Relaxed surfaces of Li5Ta6Se12 (Pnnm)

Miller indices refer to the conventional cell with roughly a = 13.6 Å, b = 6.1 Å, c = 10.5 Å. A slab's termination, or an adsorbate's site, needn't be the most stable one. Unless it was free, the lattice is the bulk crystal's, which may come from another functional.

A (100) slab (10 Li, 24 Se and 12 Ta atoms), relaxed in r2SCAN with the first 17 atoms held:
46
Lattice="6.0532 0 0 0 10.4842 0 0 0 28.4953" pbc="T T F"
Se 2.021 0 12.522
Se 5.046 1.76 12.512
Se 2.02 3.519 12.492
Se 5.026 5.242 12.482
Se 2.02 6.965 12.492
Se 5.046 8.725 12.512
Li 0 0 14.248
Li 3.027 1.836 14.248
Li 0 3.573 14.248
Li 0 6.911 14.248
Li 3.027 8.649 14.248
Se 4.032 0 15.973
Se 1.007 1.76 15.983
Se 4.033 3.519 16.004
Se 1.028 5.242 16.013
Se 4.033 6.965 16.004
Se 1.007 8.725 15.983
Li 0 3.39 7.87
Li 0 7.094 7.87
Se 2.008 0 9.2
Se 5.022 1.702 9.224
Se 2.047 3.484 9.174
Se 5.028 5.242 9.171
Se 2.047 7.001 9.174
Se 5.022 8.782 9.224
Ta 0.02 3.493 10.849
Ta 3.003 5.242 10.834
Ta 0.02 6.991 10.849
Ta 0.031 0 10.866
Ta 2.998 1.742 10.852
Ta 2.998 8.742 10.852
Ta 0.026 0 17.641
Ta 3.012 1.753 17.635
Ta 3.012 8.731 17.635
Ta 0.019 3.499 17.66
Ta 3.005 5.242 17.655
Ta 0.019 6.985 17.66
Se 4.068 0 19.284
Se 0.982 1.742 19.313
Se 4.065 3.49 19.311
Se 0.978 5.242 19.337
Se 4.065 6.994 19.311
Se 0.982 8.742 19.313
Li 3.009 1.736 20.59
Li 3.013 5.242 20.605
Li 3.009 8.748 20.59

A (113) slab (40 Li, 96 Se and 48 Ta atoms), relaxed in r2SCAN with the first 75 atoms held:
184
Lattice="14.882 0 0 -7.3864 19.6248 0 0 0 26.056" pbc="T T F"
Se 13.184 3.09 11.042
Se 11.943 6.365 11.03
Se 10.722 9.645 11.021
Se 9.509 12.93 11.015
Se 8.295 16.175 11.028
Li 4.979 0.054 11.071
Li 3.748 3.32 11.08
Li -1.176 16.361 11.146
Se 7.047 19.445 11.057
Li 1.286 9.778 11.212
Se 6.732 10.007 11.25
Li 0.055 13.043 11.22
Se 5.482 13.277 11.235
Se 10.406 0.168 11.276
Se 9.194 3.452 11.271
Se 7.972 6.732 11.262
Se 4.234 16.548 11.264
Se 2.572 0.977 11.744
Se 1.322 4.247 11.729
Se 0.091 7.486 11.738
Se -1.14 10.762 11.771
Se -2.352 14.047 11.765
Se -3.575 17.328 11.757
Ta 8.076 1.174 11.883
Ta 6.859 4.45 11.887
Ta 5.631 7.722 11.887
Ta 4.397 10.992 11.887
Ta 3.152 14.257 11.883
Ta 1.918 17.527 11.883
Li 7.496 12.204 12.548
Li 8.727 8.886 12.623
Li 6.265 15.47 12.557
Li 11.189 2.303 12.689
Li 9.958 5.568 12.698
Ta 0.653 0.245 13.363
Ta -0.581 3.515 13.362
Ta -1.826 6.78 13.359
Ta -3.06 10.05 13.358
Ta -4.288 13.322 13.359
Ta -5.505 16.598 13.363
Se 6.146 0.444 13.489
Se 4.923 3.725 13.481
Se 3.711 7.01 13.475
Se 2.48 10.287 13.508
Se 1.249 13.525 13.517
Se -0.001 16.795 13.502
Se 13.219 1.224 13.982
Se 11.971 4.495 14.011
Li 2.517 4.729 14.025
Se 10.722 7.765 13.996
Li 1.286 7.994 14.034
Se 9.481 11.04 13.984
Se 8.259 14.32 13.975
Se 7.047 17.604 13.969
Li 3.748 1.411 14.1
Se 9.158 1.598 14.218
Se 7.944 4.842 14.231
Se 6.732 8.127 14.225
Se 5.51 11.407 14.216
Li -1.176 14.452 14.166
Se 4.27 14.682 14.204
Li -2.408 17.718 14.175
Se 3.02 17.952 14.189
Se 1.349 2.378 14.711
Se 0.11 5.651 14.698
Se -1.14 8.922 14.683
Se -2.371 12.16 14.692
Se -3.602 15.437 14.725
Se -4.814 18.721 14.719
Ta 6.842 2.577 14.837
Ta 5.614 5.849 14.837
Ta 4.397 9.125 14.841
Ta 3.169 12.397 14.842
Ta 1.935 15.666 14.841
Ta 0.69 18.932 14.838
Se -0.044 1.812 6.176
Se -4.94 14.943 6.165
Se -2.806 8.276 6.335
Se 7.483 0.969 7.519
Se 5.004 7.484 7.489
Se 3.681 10.716 7.522
Se 2.515 14.009 7.477
Se 1.261 17.296 7.506
Se 6.211 4.236 7.561
Ta 1.409 0.836 7.941
Ta 0.363 3.526 7.929
Ta -3.523 13.939 7.938
Se 13.013 4.87 8.049
Ta -1.112 7.384 7.96
Ta -2.104 10.047 7.974
Se 10.562 11.466 8.043
Ta -4.54 16.627 7.95
Li 1.453 11.834 8.132
Li 0.3 14.983 8.103
Se 8.109 17.974 8.057
Li -1.022 18.466 8.086
Se 10.428 2.044 8.236
Li 3.938 5.286 8.17
Se 9.179 5.315 8.198
Li 2.758 8.362 8.2
Se 7.924 8.593 8.188
Se 6.638 11.85 8.193
Se 5.419 15.123 8.232
Se 4.217 18.4 8.196
Se 1.14 6.024 8.426
Li 10.307 7.625 8.525
Se -1.286 12.565 8.484
Se -3.742 19.11 8.504
Se 2.686 2.865 8.727
Se 0.224 9.399 8.712
Se -2.219 15.965 8.751
Ta 8.095 3.048 8.906
Ta 6.878 6.315 8.908
Ta 5.621 9.606 8.9
Ta 4.397 12.853 8.905
Ta 3.167 16.132 8.904
Ta 1.929 19.419 8.909
Li 12.358 0.878 9.496
Li 11.038 4.167 9.519
Li 8.548 10.763 9.457
Li 6.112 17.208 9.524
Ta 0.661 2.113 10.386
Ta -0.619 5.372 10.414
Ta -1.814 8.655 10.412
Ta -3.063 11.904 10.43
Ta -4.243 15.204 10.397
Ta -5.53 18.46 10.434
Se 6.183 2.337 10.504
Se 4.957 5.625 10.549
Se 3.727 8.855 10.548
Se 2.47 12.127 10.543
Se 1.232 15.389 10.527
Se 0.003 18.683 10.527
Li 11.307 0.563 15.523
Li 8.842 7.093 15.649
Li 6.369 13.577 15.576
Li 5.159 16.933 15.576
Li 7.658 10.283 15.717
Ta -0.575 1.674 16.311
Ta -1.819 4.923 16.305
Ta -3.041 8.212 16.322
Ta -4.277 11.459 16.317
Ta -5.495 14.74 16.315
Ta -6.741 17.995 16.305
Se 3.514 5.063 16.493
Se 1.117 11.617 16.53
Se -1.366 18.119 16.568
Se 5.049 1.879 16.738
Se 2.617 8.447 16.754
Se 0.208 14.981 16.755
Se 11.998 2.622 16.986
Se 10.741 5.945 16.993
Li -0.154 9.228 17.042
Se 8.224 12.469 16.99
Se 7.015 15.691 16.968
Se 5.79 19.023 16.991
Li 2.298 2.65 17.121
Li 1.023 6.088 17.096
Se 9.533 9.177 17.055
Li -1.443 12.698 17.062
Li -3.907 19.093 17.141
Se 8.098 3.087 17.237
Se 5.676 9.543 17.249
Ta 7.323 0.534 17.251
Ta 5.813 4.4 17.277
Ta 4.859 7.033 17.286
Ta 3.427 10.956 17.27
Ta 2.469 13.601 17.254
Se 3.239 16.157 17.27
Ta 0.952 17.523 17.265
Se 0.061 3.779 17.732
Se -1.198 7.027 17.748
Se -2.381 10.327 17.718
Se -3.696 13.543 17.717
Se -4.921 16.836 17.71
Se 1.238 0.464 17.763
Li 10.076 1.925 18.283
Li 8.72 5.455 18.299
Li 5.215 14.897 18.383
Li 3.893 18.39 18.367
Li 6.452 11.637 18.471
Se 4.163 12.709 18.999
Se 1.652 19.324 18.984
Se 6.404 6.11 19.063

A (212) slab (30 Li, 72 Se and 36 Ta atoms), relaxed in r2SCAN with the first 61 atoms held:
138
Lattice="16.0152 0 0 -6.8634 15.7367 0 0 0 26.5881" pbc="T T F"
Se 6.473 1.384 11.138
Se 0.367 9.241 11.118
Se 6.086 5.404 11.175
Se 5.329 13.249 11.175
Li 4.524 3.242 11.398
Ta -1.145 7.139 11.446
Li 9.209 11.046 11.506
Ta 3.433 15.021 11.452
Se 3.033 1.038 11.691
Se -3.065 8.884 11.711
Se 1.889 12.938 11.748
Se 2.655 5.063 11.778
Ta 11.438 6.803 12.014
Li 5.72 10.747 12.019
Ta 0.001 14.692 12.024
Se 15.648 0.695 12.261
Se -0.745 4.72 12.348
Se 9.55 8.557 12.291
Se -1.511 12.611 12.327
Li 2.23 10.448 12.532
Li 13.778 2.517 12.641
Ta 8.006 6.474 12.587
Ta -3.431 14.356 12.593
Se 12.216 0.354 12.864
Se 11.83 4.374 12.9
Se 6.11 8.246 12.864
Se -4.943 12.254 12.921
Li -1.195 10.112 13.109
Li 10.353 2.18 13.218
Ta 4.575 6.154 13.165
Ta 9.152 14.01 13.156
Se 8.777 0.044 13.437
Se 2.671 7.927 13.431
Se 8.391 4.038 13.457
Se 7.633 11.909 13.473
Li 6.863 1.881 13.731
Ta 1.143 5.825 13.737
Ta 5.721 13.675 13.725
Se 4.95 3.718 14.025
Se -0.769 7.591 13.989
Se 4.192 11.572 14.031
Se -1.528 15.461 14.005
Li 3.374 1.582 14.244
Ta -2.289 5.489 14.306
Ta 2.289 13.345 14.297
Li 8.059 9.387 14.353
Se 11.806 7.245 14.541
Se 1.51 3.408 14.598
Se 0.753 11.253 14.598
Se -4.967 15.125 14.562
Li -0.052 1.246 14.821
Ta 10.294 5.143 14.869
Li 4.633 9.051 14.93
Ta -1.143 13.026 14.876
Se 8.375 6.888 15.135
Se 7.608 14.779 15.114
Se 14.094 3.067 15.201
Se -2.687 10.943 15.171
Ta 6.862 4.808 15.438
Li 1.144 8.752 15.443
Ta -4.575 12.696 15.448
Se -6.301 14.473 6.628
Se 2.565 15.456 7.314
Se 4.265 1.536 8.007
Se 10.53 9.87 8.032
Ta -4.616 15.702 8.133
Li 10.237 12.547 8.224
Ta 15.332 0.161 8.349
Se 6.249 14.465 8.254
Se 0.893 2.002 8.937
Se 3.819 6.774 8.87
Ta 11.187 0.307 9.017
Li 2.394 13.256 9.106
Li 2.281 4.802 9.188
Li 6.677 12.099 9.225
Se 0.362 6.424 9.434
Ta 11.96 8.429 9.419
Se -0.258 14.172 9.402
Ta 8.382 0.32 9.522
Se 13.396 1.787 9.466
Se 7.189 9.53 9.543
Li -1.021 4.283 9.794
Se -3.867 13.715 9.761
Se 12.952 6.096 9.88
Ta 9.512 8.148 9.867
Ta -2.297 15.729 9.918
Li 11.593 3.993 10.34
Ta 5.507 7.834 10.433
Se 9.509 5.697 10.487
Ta -5.729 15.481 10.501
Se 10.01 1.916 10.603
Se 3.757 9.665 10.591
Se 8.754 13.372 10.57
Ta 2.292 7.487 10.899
Ta 6.907 15.236 10.868
Li 7.955 3.628 10.956
Li -3.384 11.425 11.108
Se 4.962 6.552 15.695
Se 4.212 14.436 15.705
Se 10.6 2.675 15.848
Se 9.936 10.58 15.808
Li 9.154 0.41 15.982
Ta 3.428 4.483 16.039
Ta 8.041 12.352 16.002
Se 7.221 2.293 16.147
Li -1.99 8.766 16.16
Se 1.56 6.313 16.271
Li 10.228 8.099 16.427
Se 6.55 10.247 16.376
Se 0.769 13.957 16.403
Ta 4.639 11.993 16.543
Li 5.592 0.015 16.62
Ta 0.084 4.206 16.6
Se 3.26 9.721 16.836
Se -1.915 5.949 16.9
Se -2.65 13.69 16.914
Ta 12.512 3.896 17.038
Se 3.923 2.029 17.132
Ta 1.54 11.492 17.079
Li -4.597 15.435 17.121
Se 10.609 5.59 17.514
Se 9.954 13.364 17.484
Se 0.338 1.579 17.584
Ta 8.819 3.659 17.586
Li 8.074 15.061 17.644
Li 3.693 7.308 17.752
Se -0.108 9.824 17.85
Se 7.224 5.592 17.899
Se 6.527 13.062 18.034
Ta 6.021 3.395 18.077
Li -0.004 7.232 18.294
Li 4.632 14.627 18.265
Ta 1.927 3.266 18.401
Se 3.083 12.642 18.647
Se 3.963 4.92 18.706
Se 12.726 2.503 18.892
Se 0.369 4.862 19.305
Se 7.806 2.417 19.564

A (312) slab (40 Li, 96 Se and 48 Ta atoms), relaxed in r2SCAN with the first 92 atoms held:
184
Lattice="16.0152 0 0 -2.2875 18.0599 0 0 0 29.5185" pbc="T T F"
Se 12.209 12.403 11.932
Se 2.655 3.395 11.953
Ta 14.87 5.496 12.02
Ta 13.728 14.527 12.019
Se 0.367 7.622 12.097
Se 9.929 16.625 12.127
Li 13.778 0.731 12.318
Li 12.635 9.761 12.318
Se 15.27 2.95 12.448
Se 8.768 11.967 12.416
Ta 11.438 5.058 12.515
Ta 10.296 14.09 12.514
Se 12.95 7.159 12.612
Se 6.489 16.212 12.631
Li 10.353 0.291 12.821
Li 9.209 9.321 12.821
Se 11.83 2.505 12.925
Se 5.329 11.546 12.912
Ta 8.006 4.626 13.015
Ta 6.864 13.657 13.013
Se 9.55 6.728 13.119
Se 3.048 15.79 13.128
Li 5.72 8.93 13.268
Li 4.576 17.96 13.268
Se 8.391 2.07 13.408
Se 1.889 11.133 13.416
Ta 4.575 4.203 13.522
Ta 3.433 13.234 13.521
Se 6.11 6.314 13.623
Se -0.391 15.355 13.611
Li 2.23 8.539 13.715
Li 1.086 17.569 13.715
Se 4.95 1.648 13.905
Se 14.504 10.702 13.923
Ta 1.143 3.771 14.021
Ta 0.001 12.802 14.02
Se 2.671 5.893 14.119
Se 12.184 14.911 14.088
Li 14.82 8.1 14.217
Li 13.676 17.13 14.217
Se 1.51 1.235 14.408
Se 11.073 10.239 14.439
Ta 13.726 3.334 14.516
Ta 12.584 12.365 14.515
Se 15.246 5.457 14.603
Se 8.784 14.466 14.582
Se 14.094 0.786 14.936
Se 7.633 9.795 14.915
Ta 10.294 2.887 15.003
Ta 9.152 11.918 15.002
Se 11.806 5.013 15.08
Se 5.353 14.017 15.11
Li 8.059 7.152 15.301
Li 6.915 16.182 15.301
Se 10.694 0.341 15.431
Se 4.192 9.358 15.4
Ta 6.862 2.45 15.498
Ta 5.721 11.481 15.497
Se 8.375 4.55 15.595
Se 1.913 13.604 15.614
Li 4.633 6.713 15.804
Li 3.49 15.743 15.804
Se 0.753 8.938 15.895
Se 4.967 17.957 15.908
Ta 3.431 2.018 15.998
Ta 2.289 11.049 15.996
Se 4.975 4.119 16.102
Se -1.528 13.182 16.111
Li 1.144 6.322 16.251
Li 0 15.352 16.251
Se 13.328 8.524 16.399
Se 1.528 17.522 16.391
Ta -0.001 1.595 16.505
Ta -1.143 10.626 16.504
Se 1.535 3.706 16.606
Se 11.049 12.746 16.594
Li 13.669 5.931 16.698
Li 12.526 14.961 16.698
Se 9.928 8.093 16.906
Se -1.913 17.1 16.888
Ta 12.582 1.162 17.005
Ta 11.44 10.193 17.003
Se 14.111 3.285 17.102
Se 7.608 12.302 17.071
Li 10.244 5.491 17.201
Li 9.1 14.521 17.201
Se 6.497 7.63 17.422
Se 10.662 16.687 17.392
Ta 9.15 0.725 17.499
Ta 8.008 9.756 17.498
Se 10.67 2.849 17.587
Se 4.208 11.857 17.566
Se 10.957 16.088 7.338
Se 0.639 16.371 7.597
Se 7.317 16.013 7.894
Se 10.553 6.279 8.243
Se 4.046 15.163 8.362
Ta 9.349 17.444 8.48
Li 1.674 14.132 8.726
Se 7.24 6.089 8.974
Se 5.955 1.015 9.053
Ta 5.334 17.16 9.196
Se 13.444 14.597 9.302
Li 2.379 3.804 9.445
Ta 2.431 16.856 9.393
Se 3.81 5.741 9.452
Se 13.332 0.907 9.576
Ta -0.563 16.191 9.77
Li 14.948 3.065 9.934
Se 0.371 5.184 9.896
Se 9.867 14.078 9.942
Li 13.779 12.269 9.965
Ta 11.328 16.191 9.988
Ta 11.804 7.003 10.118
Se 9.716 0.41 10.157
Li 11.465 2.502 10.382
Se 13 4.718 10.355
Se 6.489 13.645 10.417
Ta 9.099 6.756 10.546
Se 10.745 9.196 10.526
Li 10.275 11.649 10.452
Ta 7.989 15.794 10.53
Li 7.824 2.235 10.571
Se 9.504 4.218 10.949
Li 6.86 11.11 10.925
Se 2.978 13.197 10.901
Ta 5.719 6.43 11.039
Ta 4.564 15.28 11.032
Se 7.273 8.603 11.155
Se 0.828 17.698 11.225
Li 4.63 1.803 11.259
Se 6.083 3.902 11.413
Li 3.339 10.646 11.437
Se -0.364 12.847 11.438
Se 13.433 17.091 11.358
Ta 2.3 5.966 11.554
Se 3.804 8.152 11.614
Ta 1.132 14.992 11.553
Se 3.059 7.1 17.904
Ta 5.732 0.26 17.966
Ta 4.563 9.286 17.965
Se 7.227 2.405 18.08
Li 3.524 4.605 18.082
Se 0.78 11.35 18.106
Se 7.158 16.221 18.161
Li 2.234 13.449 18.26
Se 3.747 15.614 18.294
Se -0.409 6.649 18.364
Ta 1.144 8.822 18.479
Ta 0.012 18.031 18.487
Se 3.885 2.055 18.618
Li 0.004 4.142 18.594
Se 13.375 11.034 18.57
Li -0.961 13.017 18.948
Se 12.134 6.056 18.993
Ta 13.779 8.495 18.973
Ta 12.602 17.518 18.988
Se 0.374 1.607 19.102
Li 12.604 3.603 19.067
Li 11.414 12.75 19.137
Se 9.879 10.534 19.164
Ta 11.074 8.249 19.4
Se 13.163 14.841 19.362
Ta 9.263 17.12 19.531
Se 13.011 1.174 19.576
Li 9.1 2.983 19.554
Se 6.492 10.068 19.623
Li 7.931 12.187 19.584
Ta 5.139 17.12 19.749
Se 9.546 14.345 19.942
Se 3.053 9.511 20.066
Li 4.484 11.448 20.074
Ta 2.145 16.456 20.126
Se 9.434 0.655 20.216
Ta -0.759 16.152 20.322
Se -0.376 9.163 20.545
Se 0.908 14.237 20.466
Li 5.189 1.119 20.793
Ta 11.242 15.868 21.038
Se 2.817 0.089 21.156
Se 12.325 8.973 21.275
Se 13.274 17.299 21.624
Se 3.936 16.941 21.922
Se 9.634 17.224 22.18

A (112) slab (30 Li, 72 Se and 36 Ta atoms), relaxed in r2SCAN with the first 50 atoms held:
138
Lattice="14.882 0 0 -4.9243 15.2393 0 0 0 26.9533" pbc="T T F"
Se 14.406 0.249 11.425
Se 6.173 2.778 11.448
Se 10.434 0.564 11.724
Se -1.14 13.275 11.701
Ta -0.581 5.822 11.893
Ta 4.397 13.444 11.895
Se 13.184 3.469 12.052
Se 4.923 5.989 12.068
Se 2.553 1.211 12.337
Li 3.748 3.562 12.265
Se 9.194 3.779 12.347
Li 8.727 11.181 12.265
Ta 8.093 1.414 12.529
Ta -1.809 9.032 12.528
Se 11.971 6.692 12.683
Se 3.684 9.203 12.69
Li 2.517 6.764 12.907
Li 7.496 14.383 12.907
Se 1.322 4.419 13.005
Se 7.944 6.99 12.966
Ta 6.859 4.622 13.162
Ta -3.043 12.24 13.161
Se 10.757 9.873 13.325
Se 2.461 12.424 13.318
Li 11.189 2.413 13.477
Li 1.286 10.033 13.477
Se 0.11 7.643 13.635
Se 6.696 10.193 13.629
Ta 0.636 0.205 13.791
Ta 5.614 7.826 13.792
Se 6.173 0.407 13.949
Li 9.958 5.683 14.047
Se 9.509 13.076 13.987
Li 0.055 13.303 14.047
Se -1.113 10.863 14.264
Se 5.482 13.374 14.27
Ta -0.598 3.413 14.424
Ta 4.38 11.034 14.425
Se 13.184 1.047 14.606
Se 4.942 3.616 14.616
Li 3.748 1.265 14.688
Li 8.727 8.885 14.688
Se 9.194 1.358 14.901
Se -2.352 14.077 14.886
Ta -1.826 6.623 15.059
Ta 3.152 14.244 15.06
Se 11.943 4.263 15.23
Se 3.711 6.791 15.253
Se 1.322 2.049 15.505
Se 7.972 4.577 15.528
Se -0.666 3.141 7.431
Se 3.396 14.086 7.488
Se -3.288 11.35 7.559
Se -1.296 6.478 7.662
Ta -2.147 13.459 8.054
Se 7.381 2.018 8.209
Se -4.458 14.752 8.201
Se 6.801 15.168 8.346
Se 0.104 12.53 8.406
Li 11.218 6.902 8.495
Li 1.114 15.036 8.565
Ta 1.086 1.988 8.702
Se 3.459 0.654 8.776
Se 6.225 5.229 8.808
Ta 5.219 13.384 8.865
Li 5.152 2.864 9.068
Se 10.377 3.003 9.086
Ta 0.164 4.912 9.207
Li 9.896 10.364 9.206
Ta 9.24 0.648 9.416
Se 5.001 8.421 9.433
Li 12.773 2.145 9.472
Li 4.04 6.094 9.638
Se 2.493 3.801 9.665
Li 8.558 13.884 9.662
Se 9.194 6.168 9.754
Ta -0.78 7.648 9.764
Ta 8.07 3.832 9.995
Ta -1.956 11.521 9.971
Se 11.918 9.001 10.109
Se 3.753 11.574 10.071
Li 2.705 9.2 10.235
Se 1.481 6.825 10.38
Se 7.953 9.386 10.415
Ta 6.87 7.01 10.626
Ta -3.097 14.654 10.594
Li 1.308 12.431 10.731
Se 0.057 9.975 10.847
Li 11.089 4.779 10.874
Se 10.633 12.301 10.861
Se 2.428 14.85 10.88
Se 6.73 12.551 10.954
Ta 0.642 2.6 11.32
Ta 5.641 10.168 11.266
Ta 6.854 2.227 15.633
Ta -3.07 9.899 15.688
Se 10.723 7.515 16
Li 11.289 0.048 16.079
Se 0.143 5.216 16.074
Se 6.82 7.765 16.092
Se 2.514 10.091 16.106
Li 1.264 7.635 16.223
Ta 10.583 13.056 16.327
Ta 5.668 5.412 16.359
Se 9.501 10.68 16.538
Se 1.09 13.241 16.573
Li -0.134 10.866 16.718
Se 5.535 11.065 16.845
Se -1.182 8.492 16.882
Ta 14.308 0.995 16.958
Ta 4.528 8.545 16.982
Ta 3.351 12.419 17.189
Se 8.259 13.898 17.199
Se 5.003 1.026 17.289
Li 8.896 6.182 17.291
Li -1.469 13.973 17.316
Li 9.605 2.682 17.481
Ta 13.137 4.179 17.537
Se -2.43 11.645 17.52
Li 7.558 9.702 17.748
Ta 2.408 15.155 17.746
Se 12.001 1.824 17.867
Li 2.343 1.962 17.885
Ta 12.235 6.682 18.088
Se -3.654 14.838 18.146
Se 4.037 4.172 18.177
Ta 6.41 2.838 18.252
Li 1.457 5.03 18.388
Se 2.468 7.536 18.547
Li 6.236 13.164 18.459
Se 10.652 4.898 18.607
Se 0.115 2.808 18.744
Se 7.029 5.314 18.753
Ta 4.718 6.607 18.899
Se 3.867 13.589 19.292
Se 5.86 8.716 19.394
Se 8.161 1.686 19.523
Se -0.825 5.98 19.466

A (101) slab (20 Li, 48 Se and 24 Ta atoms), relaxed in r2SCAN:
92
Lattice="6.0532 0 0 0 17.1683 0 0 0 32.0884" pbc="T T F"
Se 5.124 4.096 7.227
Se 3.956 12.68 7.227
Ta 3.641 3.008 8.737
Se 1.977 5.02 8.739
Ta 5.439 11.592 8.737
Se 1.05 13.604 8.739
Li 3.07 7.264 9.121
Li 6.01 15.848 9.121
Se 5.049 1.022 9.285
Se 4.031 9.606 9.285
Ta 5.977 3.787 9.82
Ta 3.102 12.371 9.82
Se 5.103 6.154 10.196
Se 3.976 14.738 10.196
Li 3.095 0.004 10.629
Li 5.984 8.588 10.629
Se 1.976 2.392 10.757
Se 1.05 10.976 10.757
Ta 3.072 4.806 11.172
Ta 6.007 13.39 11.172
Se 2.027 7.178 11.541
Se 1 15.762 11.541
Li 5.979 0.991 11.819
Li 3.101 9.575 11.819
Se 5.067 3.486 12.238
Se 4.013 12.07 12.238
Ta 0.007 5.877 12.598
Ta 3.02 14.462 12.598
Se 5.06 8.264 12.983
Se 4.019 16.849 12.983
Li 2.981 2.14 13.359
Li 0.045 10.725 13.359
Se 2.043 4.564 13.574
Se 0.983 13.148 13.574
Ta 3.033 6.93 13.956
Ta 6.047 15.514 13.956
Se 0.986 0.734 14.333
Se 2.04 9.318 14.333
Li 0.008 3.206 14.744
Li 3.019 11.79 14.744
Se 5.036 5.63 14.975
Se 4.044 14.214 14.975
Ta 0.028 7.996 15.366
Ta 2.998 16.58 15.366
Se 4.013 1.792 15.755
Se 5.067 10.377 15.755
Se 2.04 6.649 16.334
Se 0.986 15.233 16.334
Ta 6.025 0.446 16.723
Ta 3.055 9.03 16.723
Se 1.018 2.811 17.113
Se 2.009 11.395 17.113
Li 6.046 5.235 17.344
Li 3.034 13.82 17.344
Se 5.067 7.707 17.755
Se 4.013 16.292 17.755
Ta 3.021 1.511 18.132
Ta 0.006 10.096 18.132
Se 4.01 3.877 18.514
Se 5.07 12.462 18.514
Li 3.072 6.301 18.729
Li 6.008 14.885 18.729
Se 0.993 0.177 19.105
Se 2.034 8.761 19.105
Ta 6.046 2.564 19.491
Ta 3.034 11.148 19.491
Se 0.987 4.955 19.85
Se 2.04 13.539 19.85
Li 0.074 7.45 20.269
Li 2.953 16.034 20.269
Se 4.027 1.263 20.548
Se 5.053 9.847 20.548
Ta 2.981 3.636 20.917
Ta 0.046 12.22 20.917
Se 4.077 6.049 21.332
Se 5.003 14.634 21.332
Li 2.958 8.438 21.459
Li 0.069 17.022 21.459
Se 0.95 2.287 21.892
Se 2.077 10.872 21.892
Ta 0.076 4.655 22.268
Ta 2.951 13.239 22.268
Se 1.004 7.419 22.803
Se 2.022 16.004 22.803
Li 2.984 1.177 22.968
Li 0.043 9.761 22.968
Se 4.077 3.421 23.349
Se 5.003 12.005 23.349
Ta 2.412 5.434 23.351
Ta 0.614 14.018 23.351
Se 0.93 4.346 24.861
Se 2.097 12.93 24.861
